Relaxed surfaces of PaOs3B (Pm-3m)

Miller indices refer to the conventional cell with roughly a = 4.2 Å. A slab's termination, or an adsorbate's site, needn't be the most stable one. Unless it was free, the lattice is the bulk crystal's, which may come from another functional.

A (111) slab (12 B, 36 Os and 12 Pa atoms), relaxed in r2SCAN+rVV10:
60
Lattice="5.9341 0 0 0 10.2782 0 0 0 30.0356" pbc="T T F"
B 0 0.001 7.775
Pa 0 3.482 8.965
Pa 2.967 8.514 8.981
Os 1.394 0.8 9.062
Os 4.54 0.8 9.062
Os 2.967 3.604 9.103
Os 1.616 5.914 9.108
Os 4.318 5.914 9.108
Os 0 8.658 9.071
B 2.967 1.77 10.036
B 0 6.8 10.03
Pa 0 0.001 11.36
Os 2.967 0.023 11.358
Os 1.492 2.572 11.376
Os 4.442 2.572 11.376
Os 0 5.142 11.407
Pa 2.967 5.142 11.41
Os 1.464 7.695 11.386
Os 4.47 7.695 11.386
B 2.967 8.571 12.55
B 0 3.418 12.58
Os 0 1.717 13.812
Pa 2.967 1.714 13.796
Os 1.473 4.277 13.83
Os 4.461 4.277 13.83
Pa 0 6.85 13.811
Os 2.967 6.871 13.822
Os 1.49 9.415 13.802
Os 4.444 9.415 13.802
B 2.967 5.148 15.024
B 0 10.269 15.012
Os 1.494 0.862 16.205
Os 4.44 0.862 16.205
Pa 0 3.425 16.239
Os 2.967 3.422 16.224
Os 1.477 6.002 16.234
Os 4.457 6.002 16.234
Os 0 8.547 16.213
Pa 2.967 8.567 16.224
B 2.967 1.721 17.455
B 0 6.846 17.486
Pa 0 10.276 18.626
Os 2.967 10.275 18.628
Os 1.475 2.567 18.659
Os 4.459 2.567 18.659
Os 0 5.116 18.677
Pa 2.967 5.138 18.676
Os 1.503 7.722 18.65
Os 4.431 7.722 18.65
B 0 3.369 19.999
B 2.967 8.617 20.006
Os 0 1.535 20.933
Os 1.351 9.503 20.928
Os 4.583 9.503 20.928
Os 1.573 4.339 20.974
Os 4.361 4.339 20.974
Os 2.967 6.76 20.965
Pa 2.967 1.657 21.071
Pa 0 6.904 21.055
B 2.967 5.138 22.261

A (111) slab (6 B, 18 Os and 6 Pa atoms), relaxed in r2SCAN+rVV10 with the first 10 atoms held:
30
Lattice="5.9341 0 0 2.9671 5.1391 0 0 0 28.8243" pbc="T T F"
B 2.967 1.713 12.595
Os 1.484 0.857 13.807
Os 4.451 0.857 13.807
Os 2.967 3.426 13.807
Pa 5.934 3.426 13.807
B 0 0 15.018
Pa 2.967 1.713 16.229
Os 5.934 1.713 16.229
Os 4.451 4.283 16.229
Os 7.418 4.283 16.229
B 0 0 7.771
Pa 2.967 1.713 8.974
Os 5.934 1.614 9.06
Os 4.365 4.332 9.06
Os 7.504 4.332 9.06
B 5.934 3.426 10.094
Pa 0 0 11.369
Os 4.451 2.57 11.377
Os 7.417 2.57 11.377
Os 5.934 5.138 11.377
B 5.934 3.426 17.482
Pa 0 0 18.646
Os 2.967 0.021 18.647
Os 1.502 2.559 18.647
Os 4.432 2.559 18.647
B 2.967 1.713 20.049
Os 1.348 0.779 20.928
Os 4.586 0.779 20.928
Os 2.967 3.582 20.928
Pa 5.934 3.426 21.075

A (100) slab (4 B, 12 Os and 4 Pa atoms), relaxed in r2SCAN+rVV10 with the first 10 atoms held:
20
Lattice="4.1961 0 0 0 4.1961 0 0 0 30.1862" pbc="T T F"
Pa 0 0 11.946
Os 2.098 2.098 11.946
Os 2.098 0 14.044
Os 0 2.098 14.044
B 2.098 2.098 14.044
Pa 0 0 16.142
Os 2.098 2.098 16.142
Os 2.098 0 18.24
Os 0 2.098 18.24
B 2.098 2.098 18.24
Pa 0 0 7.713
Os 2.098 2.098 7.844
Os 2.098 0 9.848
Os 0 2.098 9.848
B 2.098 2.098 9.843
Os 2.098 2.098 20.336
Pa 0 0 20.403
Os 2.098 0 22.286
Os 0 2.098 22.286
B 2.098 2.098 22.656

A (110) slab (10 B, 30 Os and 10 Pa atoms), relaxed in r2SCAN+rVV10:
50
Lattice="5.9341 0 0 0 8.3921 0 0 0 30.3353" pbc="T T F"
Os 1.252 6.294 8.013
Os 4.682 6.294 8.013
B 2.967 2.098 8.954
B 2.967 6.294 9.128
Pa 0 4.201 9.248
Pa 0 8.387 9.248
Os 2.967 0.045 9.407
Os 2.967 4.151 9.407
Os 1.535 2.098 10.703
Os 4.399 2.098 10.703
Os 1.494 6.294 10.744
Os 4.44 6.294 10.744
B 0 2.098 12.125
Os 0 0.005 12.221
Pa 2.967 0.016 12.187
Os 0 4.192 12.221
Pa 2.967 4.18 12.187
B 0 6.294 12.207
Os 1.454 2.098 13.682
Os 4.48 2.098 13.682
Os 1.483 6.294 13.705
Os 4.451 6.294 13.705
B 2.967 2.098 15.14
Pa 0 0 15.168
Os 2.967 0 15.168
Pa 0 4.196 15.168
Os 2.967 4.196 15.168
B 2.967 6.294 15.196
Os 1.483 2.098 16.63
Os 4.451 2.098 16.63
Os 1.454 6.294 16.653
Os 4.48 6.294 16.653
B 0 2.098 18.129
Os 0 4.201 18.114
Pa 2.967 4.212 18.149
Os 0 8.388 18.114
Pa 2.967 8.376 18.149
B 0 6.294 18.21
Os 1.494 2.098 19.591
Os 4.44 2.098 19.591
Os 1.535 6.294 19.633
Os 4.399 6.294 19.633
Os 2.967 4.241 20.929
Os 2.967 8.347 20.929
Pa 0 0.005 21.087
Pa 0 4.191 21.087
B 2.967 2.098 21.207
B 2.967 6.294 21.381
Os 1.252 2.098 22.323
Os 4.682 2.098 22.323

A (221) slab (16 B, 48 Os and 16 Pa atoms), relaxed in r2SCAN+rVV10:
80
Lattice="5.9341 0 0 0 17.8024 0 0 0 26.6895" pbc="T T F"
Pa 0 17.586 7.985
Os 2.967 17.698 8.071
B 2.967 1.981 8.236
B 0 10.952 8.455
Os 1.239 6.238 8.59
Os 4.695 6.238 8.59
Os 1.628 15.384 8.643
Os 4.306 15.384 8.643
Pa 0 3.865 9.116
Pa 2.967 12.893 9.174
Os 2.967 3.789 9.271
Os 0 12.83 9.307
B 2.967 5.901 9.643
B 0 14.841 9.791
Os 1.501 1.45 9.867
Os 4.433 1.45 9.867
Os 1.418 10.526 9.894
Os 4.516 10.526 9.894
Pa 0 7.941 10.386
Os 2.967 7.849 10.516
Pa 2.967 16.812 10.649
Os 0 16.772 10.686
B 2.967 9.849 11.119
Os 1.506 5.421 11.195
Os 4.428 5.421 11.195
B 0 0.977 11.256
Os 1.474 14.347 11.32
Os 4.46 14.347 11.32
Pa 2.967 2.949 11.925
Os 0 2.951 11.941
Os 2.967 11.858 11.936
Pa 0 11.873 11.952
B 0 4.96 12.575
Os 1.497 9.387 12.586
Os 4.437 9.387 12.586
Os 1.464 0.484 12.716
Os 4.47 0.484 12.716
B 2.967 13.816 12.699
Pa 2.967 6.948 13.238
Os 0 6.949 13.256
Os 2.967 15.798 13.433
Pa 0 15.8 13.451
Os 1.503 4.461 13.973
Os 4.431 4.461 13.973
B 0 8.932 13.991
Os 1.47 13.36 14.103
Os 4.464 13.36 14.103
B 2.967 17.788 14.114
Os 2.967 1.995 14.748
Pa 2.967 10.874 14.738
Pa 0 1.996 14.764
Os 0 10.889 14.753
B 2.967 3.968 15.433
Os 1.493 8.4 15.369
Os 4.442 8.4 15.369
Os 1.461 17.326 15.495
Os 4.473 17.326 15.495
B 0 12.899 15.57
Pa 0 5.935 16.041
Os 2.967 5.976 16.004
Os 0 14.898 16.174
Pa 2.967 14.806 16.304
Os 1.466 3.495 16.823
Os 4.468 3.495 16.823
Os 1.549 12.222 16.795
Os 4.385 12.222 16.795
B 2.967 7.907 16.898
B 0 16.847 17.047
Os 0 1.156 17.418
Os 2.967 9.917 17.382
Pa 0 9.855 17.516
Pa 2.967 1.08 17.573
Os 1.339 7.364 18.047
Os 4.595 7.364 18.047
Os 1.728 16.509 18.099
Os 4.206 16.509 18.099
B 2.967 11.796 18.235
B 0 2.964 18.453
Os 0 5.049 18.618
Pa 2.967 5.161 18.704
